Relaxed point defects in As2Se3 (P21/c)

Each is one defect in a periodic cell, named by the atoms that it adds and removes. Nearby atoms may have rearranged, and its site needn't be the most stable one. Unless it was free, the lattice is the bulk crystal's, which may come from another functional.

Mn in place of one As atom (As23MnSe36, charge -2, atomic moments summing to 4 μB), relaxed in r2SCAN+rVV10:
60
Lattice="0 10.0007 0 0.1046 0 12.0851 12.9803 0 0.0072" pbc="T T T"
As 3.704 6.781 0.144
As 8.03 6.754 0.149
As 12.335 6.791 0.091
Se 4.353 8.833 1.197
Se 8.698 8.812 1.187
Se 12.954 8.833 1.185
Se 2.075 2.043 1.433
Se 10.709 1.962 1.447
Se 6.289 2.005 1.488
Se 10.863 5.896 1.801
Se 2.158 5.962 1.831
Se 6.502 5.918 1.887
As 1.561 8.093 2.84
As 5.913 8.042 2.877
As 10.236 7.996 2.862
As 0.538 2.87 3.187
As 9.313 3.051 3.167
As 4.996 3.042 3.271
Se 0.042 0.748 4.138
Se 4.369 0.913 4.275
Se 8.766 7.037 4.547
Se 9.117 0.904 4.593
Se 0.22 7.018 4.575
Se 4.538 7.033 4.612
Se 10.79 4.076 4.665
Se 2.095 3.773 4.837
Se 6.68 3.76 4.827
Mn 11.352 1.877 5.705
As 2.769 1.757 5.915
As 7.304 1.714 6.009
As 10.219 8.203 6.144
As 1.581 8.281 6.169
As 5.995 8.255 6.192
Se 10.859 6.108 7.235
Se 2.28 6.231 7.215
Se 6.564 6.151 7.268
Se 12.798 2.885 7.534
Se 4.2 3.027 7.473
Se 8.622 3.024 7.588
Se 8.712 9.065 7.798
Se 4.47 9.108 7.897
Se 12.987 9.064 7.857
As 8.142 6.866 8.921
As 12.425 6.923 8.862
As 3.845 6.991 8.895
As 11.488 1.925 9.232
As 2.797 2.046 9.211
As 7.119 2.088 9.279
Se 10.86 4.031 10.275
Se 2.264 4.15 10.251
Se 6.544 4.195 10.306
Se 2.43 8.012 10.608
Se 6.761 7.957 10.618
Se 11.038 7.995 10.568
Se 0.147 1.171 10.88
Se 4.391 1.223 10.858
Se 8.613 1.207 10.943
As 0.743 3.219 11.941
As 5.001 3.24 11.995
As 9.377 3.22 12.023

Mn in place of one As atom (As23MnSe36, charge -1, atomic moments summing to 4.5 μB), loosely relaxed in r2SCAN+rVV10:
60
Lattice="0 10.0007 0 0.1046 0 12.0851 12.9803 0 0.0072" pbc="T T T"
As 8.109 6.789 0.149
As 12.357 6.791 0.132
As 3.736 6.718 0.162
Se 0.084 8.838 1.199
Se 4.391 8.777 1.191
Se 8.718 8.877 1.153
Se 6.268 1.961 1.446
Se 2.04 1.995 1.486
Se 10.661 2.002 1.513
Se 2.186 5.901 1.855
Se 6.6 5.918 1.863
Se 10.846 5.988 1.872
As 10.284 8.118 2.849
As 1.602 8.023 2.873
As 5.972 8.024 2.859
As 0.641 3.019 3.174
As 4.809 2.977 3.166
As 9.18 3.001 3.164
Se 8.522 0.884 4.144
Se 4.285 0.864 4.215
Se 13.013 0.909 4.179
Se 0.192 7.004 4.589
Se 4.58 6.995 4.582
Se 8.901 7.047 4.569
Se 2.246 3.821 4.815
Se 6.383 3.801 4.826
Se 10.703 3.756 4.86
As 7.033 1.748 5.856
As 11.439 1.711 5.897
As 2.756 1.776 5.926
As 1.608 8.215 6.186
As 5.979 8.198 6.196
As 10.307 8.234 6.185
Se 6.68 6.158 7.241
Se 10.937 6.182 7.247
Se 2.238 6.161 7.252
Se 12.793 2.894 7.432
Se 8.507 2.961 7.422
Se 4.171 2.944 7.548
Se 4.457 9.031 7.905
Se 0.114 9.096 7.899
Se 8.762 9.099 7.877
As 3.837 6.912 8.9
As 8.225 6.981 8.92
As 12.477 6.996 8.932
As 2.699 1.949 9.247
As 7.249 1.933 9.209
Mn 11.387 2.275 9.389
Se 6.611 4.005 10.252
Se 2.173 4.061 10.257
Se 10.916 4.449 10.545
Se 9.209 1.288 10.569
Se 2.467 7.953 10.628
Se 6.786 7.976 10.624
Se 11.11 8.089 10.632
Se 13 1.136 10.919
Se 4.308 1.15 10.884
As 5.005 3.181 11.918
As 0.629 3.145 11.962
As 9.426 3.278 11.975

Mn in place of one As atom (As23MnSe36, charge +1, atomic moments summing to 3 μB), relaxed in r2SCAN+rVV10:
60
Lattice="0 10.0007 0 0.1046 0 12.0851 12.9803 0 0.0072" pbc="T T T"
As 3.776 6.771 0.138
As 8.118 6.77 0.145
As 12.497 6.796 0.166
Se 4.449 8.818 1.179
Se 8.772 8.828 1.164
Se 0.097 8.889 1.156
Se 1.84 2.039 1.453
Se 6.286 1.996 1.472
Se 10.622 2.087 1.54
Se 6.598 5.921 1.852
Se 10.963 5.95 1.871
Se 2.237 5.98 1.859
As 1.678 8.11 2.843
As 10.348 8.067 2.844
As 6 8.027 2.859
As 4.873 3.002 3.213
As 0.504 3.061 3.23
As 9.132 3.062 3.227
Se 8.557 0.899 4.149
Se 4.298 0.886 4.234
Se 12.903 0.936 4.226
Se 4.594 7.004 4.572
Se 8.966 7.02 4.571
Se 0.281 7.063 4.556
Se 2.158 3.811 4.84
Se 6.424 3.795 4.89
Se 10.652 3.796 4.95
As 7.088 1.71 5.885
As 11.3 1.691 5.905
As 2.76 1.765 5.921
As 6.009 8.204 6.176
As 10.391 8.204 6.172
As 1.687 8.254 6.181
Se 2.335 6.19 7.214
Se 6.69 6.168 7.237
Se 11.042 6.168 7.249
Se 8.544 2.946 7.533
Se 4.17 2.942 7.553
Se 12.623 2.855 7.6
Se 0.182 9.103 7.907
Se 4.521 9.069 7.9
Se 8.837 9.079 7.861
As 3.894 6.959 8.894
As 8.249 6.977 8.898
As 12.624 6.971 8.901
As 7.155 1.924 9.243
As 2.726 1.968 9.264
Mn 11.042 2.219 9.287
Se 6.584 4.012 10.259
Se 2.129 4.079 10.261
Se 10.747 4.327 10.373
Se 9.107 1.255 10.65
Se 11.168 7.932 10.613
Se 2.499 7.998 10.606
Se 6.838 7.991 10.615
Se 12.686 1.303 10.809
Se 4.3 1.177 10.923
As 0.556 3.266 11.932
As 4.997 3.22 11.955
As 9.329 3.272 12.022

Mn in place of one As atom (As23MnSe36, charge +3, atomic moments summing to 3.1 μB), loosely relaxed in r2SCAN+rVV10:
60
Lattice="0 10.0007 0 0.1046 0 12.0851 12.9803 0 0.0072" pbc="T T T"
As 3.854 6.758 0.169
As 8.136 6.821 0.17
As 12.481 6.793 0.16
Se 0.165 8.861 1.189
Se 4.463 8.851 1.166
Se 8.836 8.885 1.17
Se 1.922 2.134 1.405
Se 6.273 2.204 1.472
Se 10.531 2.216 1.51
Se 2.312 5.922 1.856
Se 6.658 6.009 1.919
Se 10.972 5.966 1.884
As 1.796 8.073 2.802
As 10.405 8.111 2.818
As 6.01 8.138 2.865
As 0.443 2.964 3.184
As 4.848 3.126 3.226
As 9.342 3.198 3.412
Se 12.884 0.698 3.85
Se 4.321 0.953 4.124
Se 8.661 0.976 4.244
Se 0.389 7.066 4.54
Se 8.949 7.154 4.547
Se 4.633 7.049 4.583
Se 1.953 3.69 4.933
Se 6.455 3.856 4.903
Se 10.992 3.372 5.158
Mn 10.948 0.955 5.352
As 2.793 1.665 5.87
As 7.002 1.805 5.978
As 1.98 8.144 5.995
As 6.016 8.273 6.202
As 10.18 8.437 6.173
Se 11.137 6.486 7.121
Se 2.335 6.178 7.248
Se 6.714 6.224 7.234
Se 12.475 1.187 7.268
Se 4.136 2.935 7.491
Se 8.459 2.928 7.584
Se 4.5 9.081 7.925
Se 0.639 9.238 8.019
Se 8.762 9.163 7.97
As 3.954 6.949 8.914
As 8.24 6.989 8.933
As 12.552 7.151 8.946
As 2.757 1.934 9.241
As 6.961 2.024 9.291
As 10.87 1.728 9.617
Se 2.038 4.036 10.167
Se 10.715 4.09 10.18
Se 6.416 4.167 10.218
Se 2.549 7.946 10.635
Se 6.832 8.021 10.634
Se 11.114 8.033 10.649
Se 4.32 1.252 10.942
Se 12.727 1.177 11.029
Se 8.57 1.332 11.064
As 0.533 3.295 11.913
As 4.918 3.345 11.957
As 9.216 3.485 12.03

Co in place of one As atom (As23CoSe36, atomic moments summing to 1.9 μB), loosely relaxed in r2SCAN+rVV10:
60
Lattice="0 10.0007 0 0.1046 0 12.0851 12.9803 0 0.0072" pbc="T T T"
As 3.758 6.726 0.128
As 8.096 6.778 0.109
As 12.413 6.781 0.14
Se 8.733 8.837 1.138
Se 0.097 8.844 1.156
Se 4.405 8.783 1.167
Se 6.275 1.944 1.469
Se 1.876 1.968 1.518
Se 10.674 2.054 1.53
Se 2.212 5.927 1.838
Se 6.602 5.928 1.837
Se 10.871 5.966 1.854
As 1.637 8.044 2.847
As 5.97 8.023 2.846
As 10.315 8.101 2.832
As 4.818 2.96 3.171
As 9.205 3.031 3.215
As 0.503 3.006 3.256
Se 4.224 0.863 4.217
Se 8.567 0.898 4.158
Se 12.901 0.915 4.324
Se 8.923 7.048 4.547
Se 0.239 7.02 4.567
Se 4.579 6.987 4.56
Se 2.15 3.824 4.847
Se 6.359 3.807 4.83
Se 10.697 3.802 4.944
As 7.026 1.74 5.841
As 2.743 1.787 5.943
As 11.34 1.757 6.047
As 1.661 8.223 6.171
As 5.981 8.194 6.17
As 10.327 8.248 6.16
Se 2.297 6.161 7.221
Se 6.675 6.156 7.221
Se 10.974 6.201 7.22
Se 8.455 2.969 7.424
Se 4.199 2.966 7.537
Se 12.653 2.977 7.665
Se 8.768 9.096 7.845
Se 4.49 9.047 7.894
Se 0.155 9.081 7.885
As 3.87 6.93 8.883
As 8.226 6.985 8.885
As 12.538 6.971 8.905
As 7.301 1.877 9.225
As 2.757 1.974 9.245
Co 11.403 2.3 9.563
Se 6.673 3.94 10.274
Se 2.195 4.065 10.298
Se 10.687 4.375 10.323
Se 9.394 1.288 10.502
Se 2.478 7.957 10.601
Se 6.799 7.997 10.592
Se 11.139 8.012 10.61
Se 12.958 1.133 10.8
Se 4.33 1.132 10.884
As 0.612 3.152 11.935
As 5.03 3.159 11.926
As 9.369 3.25 11.978

Co in place of one As atom (As23CoSe36, charge +2, atomic moments summing to 1.8 μB), relaxed in r2SCAN+rVV10:
60
Lattice="0 10.0007 0 0.1046 0 12.0851 12.9803 0 0.0072" pbc="T T T"
As 9.111 3.446 0.092
As 3.786 6.766 0.126
As 12.449 6.781 0.133
As 8.128 6.852 0.145
Se 0.117 8.828 1.145
Se 4.408 8.805 1.21
Se 8.797 8.875 1.214
Se 1.669 2.016 1.262
Se 6.324 1.983 1.492
Se 10.627 2.139 1.523
Se 2.237 5.908 1.807
Se 6.619 5.94 1.835
Se 10.913 5.918 1.839
As 1.68 8.01 2.83
As 5.995 8.02 2.866
As 10.361 8.022 2.865
As 0.405 2.974 3.184
As 4.986 3 3.263
As 9.262 3.049 3.354
Se 12.921 0.816 4.221
Se 8.698 0.861 4.237
Se 4.431 0.865 4.257
Se 0.288 6.935 4.527
Se 4.648 6.938 4.586
Se 8.975 6.953 4.58
Se 2.122 3.702 4.759
Se 6.572 3.752 4.938
Se 10.839 3.678 5.105
As 11.355 1.469 5.927
As 7.165 1.631 5.925
As 2.823 1.704 5.887
As 1.745 8.103 6.109
As 10.4 8.129 6.181
As 6.04 8.171 6.176
Se 2.369 6.082 7.22
Se 11.017 6.133 7.335
Se 6.748 6.176 7.29
Se 4.236 2.928 7.489
Se 8.581 2.984 7.658
Se 0.247 9.03 7.793
Se 4.511 9.031 7.87
Se 8.892 9.118 7.856
Se 12.447 2.823 7.96
As 3.909 6.933 8.892
As 12.618 6.998 8.937
As 8.272 7.059 8.951
As 2.88 1.916 9.231
Co 10.442 2.454 9.235
As 7.019 2.031 9.305
Se 12.527 1.412 9.912
Se 2.167 4.014 10.216
Se 6.476 4.126 10.304
Se 10.511 4.434 10.426
Se 2.503 7.976 10.591
Se 6.841 8.089 10.637
Se 11.222 8.089 10.62
Se 8.969 1.431 10.754
Se 4.396 1.154 10.936
As 0.463 3.235 11.717
As 4.978 3.216 12.022

Co in place of one As atom (As23CoSe36, charge +4, atomic moments summing to 1.9 μB), loosely relaxed in r2SCAN+rVV10:
60
Lattice="0 10.0007 0 0.1046 0 12.0851 12.9803 0 0.0072" pbc="T T T"
As 3.822 6.78 0.102
As 8.208 6.795 0.118
As 12.589 6.847 0.079
Se 4.487 8.79 1.205
Se 8.883 8.777 1.292
Se 0.094 8.863 1.288
Se 6.39 1.898 1.509
Se 10.449 2.224 1.52
Se 1.665 2.003 1.739
Se 11.059 5.83 1.676
Se 6.618 5.874 1.748
Se 2.275 5.906 1.787
As 10.552 7.894 2.773
As 8.678 3.191 2.901
As 6.019 7.936 2.863
As 1.744 7.989 2.866
As 4.804 2.927 3.144
As 0.559 3.368 3.368
Se 4.335 0.835 4.241
Se 8.819 1.245 4.424
Se 10.276 4.489 4.475
Se 9.143 6.644 4.591
Se 0.366 6.904 4.564
Se 4.604 6.945 4.57
Se 6.294 3.885 4.817
Se 2.319 3.83 4.925
Se 12.337 1.609 4.985
Co 10.247 2.544 5.837
As 2.843 1.716 5.947
As 6.904 1.866 5.931
As 6.048 8.146 6.145
As 1.737 8.152 6.158
As 10.635 8.118 6.256
Se 12.265 2.792 7.008
Se 6.69 6.148 7.277
Se 11.126 6.055 7.318
Se 2.375 6.156 7.294
Se 8.472 3.062 7.412
Se 4.208 2.924 7.584
Se 0.078 9.042 7.759
Se 8.97 9.028 7.776
Se 4.558 9.078 7.841
As 3.947 7.005 8.924
As 8.32 6.964 8.878
As 12.69 6.966 8.947
As 2.906 1.827 9.329
As 7.068 1.812 9.285
As 11.19 1.611 9.426
Se 10.919 3.934 10.076
Se 6.61 4.012 10.191
Se 2.282 3.892 10.433
Se 6.935 8.017 10.59
Se 11.198 7.97 10.586
Se 2.554 8.075 10.616
Se 12.941 1.049 10.926
Se 4.667 1.098 10.859
Se 8.786 1.133 10.884
As 9.304 3.334 11.797
As 5.143 3.201 11.949
As 0.539 3.15 11.97

Co in place of one As atom (As23CoSe36, charge -2, atomic moments summing to 3.2 μB), loosely relaxed in r2SCAN+rVV10:
60
Lattice="0 10.0007 0 0.1046 0 12.0851 12.9803 0 0.0072" pbc="T T T"
As 3.665 6.785 0.145
As 12.297 6.803 0.103
As 8.021 6.802 0.168
Se 4.301 8.835 1.21
Se 12.937 8.848 1.191
Se 8.652 8.858 1.224
Se 2.087 2.04 1.395
Se 10.768 1.972 1.443
Se 6.304 1.985 1.467
Se 2.124 5.949 1.831
Se 10.791 5.938 1.798
Se 6.477 5.943 1.873
As 1.524 8.078 2.847
As 5.872 8.048 2.881
As 10.196 8.032 2.894
As 9.355 3.047 3.138
As 0.589 2.899 3.153
As 5.048 3.012 3.281
Se 0.047 0.807 4.146
Se 4.384 0.899 4.243
Se 0.168 7.008 4.573
Se 4.508 7.02 4.62
Se 8.755 7.022 4.571
Se 10.822 4.084 4.66
Se 9.384 0.883 4.828
Se 6.765 3.686 4.833
Se 2.159 3.792 4.799
Co 11.489 2.013 5.563
As 2.789 1.775 5.887
As 7.433 1.682 6.038
As 5.952 8.232 6.207
As 10.205 8.195 6.172
As 1.525 8.271 6.174
Se 2.211 6.213 7.217
Se 10.811 6.064 7.274
Se 6.547 6.151 7.259
Se 12.796 2.832 7.445
Se 4.231 3.007 7.457
Se 8.627 3.043 7.646
Se 12.921 9.058 7.839
Se 8.712 9.042 7.868
Se 4.416 9.097 7.899
As 8.132 6.894 8.925
As 12.374 6.91 8.873
As 3.778 6.983 8.887
As 11.478 1.932 9.162
As 2.818 2.031 9.186
As 7.13 2.074 9.307
Se 10.903 4.049 10.23
Se 2.265 4.126 10.229
Se 6.527 4.167 10.339
Se 2.387 8.008 10.609
Se 6.733 7.978 10.623
Se 11.007 8.009 10.582
Se 0.15 1.175 10.818
Se 4.394 1.208 10.853
Se 8.646 1.209 10.959
As 0.725 3.207 11.913
As 4.98 3.225 12.005
As 9.446 3.223 12.019

Co in place of one As atom (As23CoSe36, charge -4, atomic moments summing to 1.9 μB), loosely relaxed in r2SCAN+rVV10:
60
Lattice="0 10.0007 0 0.1046 0 12.0851 12.9803 0 0.0072" pbc="T T T"
As 7.922 6.789 0.129
As 12.266 6.85 0.076
As 3.631 6.743 0.172
Se 8.593 8.853 1.197
Se 12.935 8.878 1.199
Se 4.232 8.788 1.259
Se 2.093 2.088 1.41
Se 10.796 2.109 1.446
Se 6.328 1.971 1.454
Se 2.05 5.897 1.83
Se 10.79 5.956 1.776
Se 6.424 5.86 1.903
As 1.509 8.038 2.847
As 10.157 8.063 2.847
As 5.805 7.956 2.924
As 9.222 3.14 3.132
As 5.09 3.035 3.268
As 0.262 2.784 3.635
Se 0.081 0.566 4.327
Se 4.511 0.84 4.301
Se 8.703 7.125 4.547
Se 9.397 1.046 4.562
Se 0.161 6.962 4.59
Se 10.633 4.22 4.69
Se 4.461 6.944 4.668
Se 6.781 3.743 4.756
Se 2.193 3.689 4.858
Co 11.61 2.217 5.455
As 2.908 1.689 5.911
As 7.538 1.588 6.004
As 10.104 8.376 6.142
As 1.567 8.222 6.163
As 5.943 8.254 6.21
Se 10.715 6.241 7.248
Se 6.539 6.13 7.32
Se 2.192 6.162 7.263
Se 4.366 2.951 7.436
Se 12.916 2.987 7.4
Se 8.676 3.077 7.561
Se 8.496 9.256 7.634
Se 12.981 9.079 7.827
Se 4.391 9.063 7.901
As 3.79 6.92 8.905
As 12.335 6.97 8.852
As 8.084 6.827 8.969
As 11.564 2.011 9.06
As 2.896 2.052 9.17
As 7.2 2.12 9.266
Se 2.404 4.142 10.23
Se 10.928 4.088 10.195
Se 6.553 4.18 10.336
Se 2.379 7.959 10.616
Se 6.666 7.957 10.616
Se 10.973 8.069 10.562
Se 4.465 1.134 10.796
Se 0.171 1.22 10.754
Se 8.748 1.246 10.905
As 4.951 3.132 12.007
As 0.82 3.185 11.973
As 9.468 3.277 11.956

Co in place of one As atom (As23CoSe36, charge -3, atomic moments summing to 1.1 μB), relaxed in r2SCAN+rVV10:
60
Lattice="0 10.0007 0 0.1046 0 12.0851 12.9803 0 0.0072" pbc="T T T"
As 8.109 6.797 0.112
As 12.376 6.795 0.113
As 3.617 6.691 0.17
Se 4.389 8.785 1.119
Se 8.706 8.899 1.1
Se 12.865 8.96 1.125
Se 2.094 1.851 1.347
Se 6.317 1.962 1.431
Se 10.658 1.963 1.585
Se 6.601 5.918 1.818
Se 2.055 6.029 1.811
Se 10.837 5.997 1.845
As 5.931 8.033 2.791
As 10.3 8.153 2.792
As 1.414 8.433 2.877
As 0.602 2.635 3.108
As 4.788 2.922 3.102
As 9.355 2.95 3.434
Se 0.17 0.556 4.175
Se 4.269 0.828 4.185
Se 8.504 0.827 4.266
Se 4.524 7 4.509
Se 0.17 7.112 4.533
Se 8.918 7.076 4.527
Se 2.173 3.731 4.667
Se 6.313 3.779 4.791
Se 10.907 3.481 5.138
As 6.919 1.738 5.874
As 2.716 1.776 5.886
As 5.943 8.175 6.133
As 10.314 8.27 6.147
As 1.597 8.237 6.162
As 11.561 1.676 6.955
Se 2.259 6.144 7.164
Se 6.646 6.142 7.197
Se 10.908 6.187 7.19
Se 8.389 2.97 7.39
Se 4.14 2.991 7.47
Se 0.135 3.238 7.673
Se 8.729 9.097 7.832
Se 0.131 9.04 7.917
Se 4.443 9.02 7.859
As 3.801 6.905 8.864
As 12.427 6.925 8.919
As 8.206 6.981 8.87
As 2.659 2.027 9.187
Co 11.388 2.538 9.17
As 7.341 1.956 9.287
Se 9.591 1.535 10.34
Se 6.641 4.02 10.296
Se 2.301 4.121 10.295
Se 11.127 4.433 10.634
Se 2.416 7.953 10.567
Se 6.778 7.974 10.585
Se 11.092 8.082 10.582
Se 12.927 1.246 10.676
Se 4.354 1.146 10.775
As 0.671 3.085 11.907
As 4.986 3.139 11.9
As 9.532 3.316 12.041

Co in place of one As atom (As23CoSe36, charge -1, atomic moments summing to 2.7 μB), relaxed in r2SCAN+rVV10:
60
Lattice="0 10.0007 0 0.1046 0 12.0851 12.9803 0 0.0072" pbc="T T T"
As 8.117 6.787 0.125
As 12.378 6.77 0.137
As 3.754 6.726 0.157
Se 8.737 8.867 1.132
Se 0.095 8.836 1.181
Se 4.403 8.793 1.175
Se 1.999 1.963 1.543
Se 6.249 1.965 1.459
Se 10.646 1.985 1.529
Se 6.612 5.936 1.849
Se 2.224 5.899 1.86
Se 10.848 5.983 1.869
As 5.976 8.038 2.847
As 10.306 8.122 2.836
As 1.612 8.022 2.857
As 0.571 2.97 3.224
As 4.779 2.976 3.162
As 9.156 3.001 3.163
Se 8.486 0.885 4.135
Se 4.222 0.878 4.224
Se 12.936 0.875 4.248
Se 8.907 7.053 4.544
Se 0.221 6.998 4.582
Se 4.585 7.008 4.57
Se 2.172 3.825 4.84
Se 6.332 3.827 4.819
Se 10.685 3.757 4.858
As 6.985 1.765 5.835
As 2.713 1.787 5.949
As 11.355 1.719 5.958
As 1.626 8.212 6.19
As 5.989 8.213 6.18
As 10.322 8.226 6.161
Se 2.286 6.158 7.24
Se 6.678 6.171 7.227
Se 10.946 6.176 7.233
Se 8.455 2.974 7.38
Se 12.676 2.896 7.521
Se 4.157 2.965 7.545
Se 4.474 9.036 7.898
Se 0.118 9.073 7.897
Se 8.779 9.089 7.852
As 3.861 6.923 8.901
As 8.233 6.983 8.904
As 12.5 6.965 8.922
As 7.299 1.898 9.194
As 2.7 1.977 9.256
Co 11.499 2.352 9.532
Se 6.656 3.96 10.256
Se 2.179 4.084 10.285
Se 9.378 1.316 10.428
Se 10.913 4.428 10.547
Se 2.476 7.953 10.624
Se 6.803 7.993 10.607
Se 11.142 8.07 10.624
Se 4.309 1.156 10.88
Se 12.987 1.158 10.912
As 5.015 3.184 11.907
As 0.66 3.135 11.996
As 9.426 3.223 11.952

Co in place of one As atom (As23CoSe36, charge +1, atomic moments summing to 1 μB), loosely relaxed in r2SCAN+rVV10:
60
Lattice="0 10.0007 0 0.1046 0 12.0851 12.9803 0 0.0072" pbc="T T T"
As 8.08 6.738 0.14
As 3.743 6.777 0.142
As 12.46 6.773 0.167
Se 8.741 8.804 1.141
Se 4.417 8.827 1.174
Se 0.045 8.871 1.154
Se 1.876 2.013 1.474
Se 6.291 1.983 1.457
Se 10.672 2.032 1.533
Se 6.556 5.922 1.857
Se 10.926 5.929 1.873
Se 2.209 5.992 1.869
As 1.64 8.125 2.844
As 10.305 8.051 2.84
As 5.967 8.037 2.856
As 0.505 3.038 3.238
As 4.854 3 3.166
As 9.184 3.01 3.224
Se 4.247 0.9 4.203
Se 8.561 0.87 4.151
Se 12.923 0.921 4.273
Se 4.553 7.022 4.568
Se 8.922 6.999 4.563
Se 0.256 7.077 4.562
Se 2.14 3.83 4.842
Se 6.42 3.783 4.829
Se 10.686 3.762 4.955
As 7.04 1.705 5.853
As 2.749 1.786 5.92
As 11.318 1.669 5.969
As 5.975 8.202 6.18
As 10.34 8.188 6.169
As 1.655 8.266 6.192
Se 6.627 6.148 7.225
Se 11.007 6.148 7.235
Se 2.304 6.2 7.215
Se 8.498 2.927 7.432
Se 4.192 2.957 7.532
Se 12.617 2.9 7.647
Se 8.794 9.038 7.869
Se 0.13 9.094 7.918
Se 4.494 9.076 7.908
As 8.198 6.931 8.889
As 3.859 6.969 8.901
As 12.572 6.952 8.9
As 7.275 1.88 9.219
As 2.747 2.004 9.248
Co 11.291 2.154 9.384
Se 6.672 3.958 10.236
Se 2.148 4.111 10.269
Se 10.872 4.193 10.333
Se 9.352 1.274 10.511
Se 11.117 7.896 10.62
Se 2.458 8.001 10.613
Se 6.809 7.963 10.611
Se 12.82 1.289 10.759
Se 4.301 1.175 10.898
As 5.048 3.206 11.916
As 9.412 3.237 11.999
As 0.624 3.272 11.962

Co in place of one As atom (As23CoSe36, charge +3, atomic moments summing to 1 μB), loosely relaxed in r2SCAN+rVV10:
60
Lattice="0 10.0007 0 0.1046 0 12.0851 12.9803 0 0.0072" pbc="T T T"
As 9.123 3.565 0.09
As 3.826 6.799 0.169
As 8.075 6.832 0.167
As 12.629 6.516 0.335
Se 0.105 8.724 1.107
Se 1.647 2.072 1.23
Se 8.89 8.83 1.179
Se 4.42 8.874 1.202
Se 6.294 2.077 1.451
Se 10.594 2.162 1.457
Se 2.359 5.962 1.939
Se 6.587 6.002 1.893
Se 10.956 5.804 1.971
As 10.397 7.973 2.878
As 1.714 8.085 2.858
As 6.006 8.117 2.877
As 0.328 2.961 3.178
As 4.991 3.09 3.245
As 9.204 3.029 3.309
Se 12.875 0.767 4.145
Se 8.596 0.836 4.153
Se 4.521 0.941 4.283
Se 0.346 6.99 4.567
Se 8.969 6.978 4.606
Se 4.644 7.055 4.596
Se 2.051 3.681 4.753
Se 6.598 3.806 4.912
Se 10.802 3.608 5.059
As 11.279 1.379 5.839
As 7.063 1.624 5.834
As 2.813 1.708 5.873
As 10.437 8.106 6.214
As 1.764 8.164 6.177
As 6.034 8.252 6.217
Se 2.463 6.107 7.187
Se 11.062 6.043 7.266
Se 6.729 6.223 7.265
Se 4.181 2.94 7.487
Se 8.552 3.017 7.648
Se 12.441 2.705 7.825
Se 0.214 8.924 7.917
Se 4.52 9.075 7.942
Se 8.96 9.093 7.906
As 12.778 6.738 8.833
As 3.95 6.946 8.923
As 8.243 7.046 8.952
Co 10.389 2.491 9.134
As 2.821 1.916 9.222
As 6.984 2.075 9.281
Se 12.346 1.427 9.829
Se 2.077 4.032 10.144
Se 6.418 4.173 10.262
Se 10.559 4.449 10.333
Se 2.47 7.915 10.617
Se 6.849 8.115 10.649
Se 8.96 1.556 10.714
Se 11.243 7.402 10.673
Se 4.338 1.197 10.934
As 0.438 3.264 11.706
As 4.924 3.276 11.981
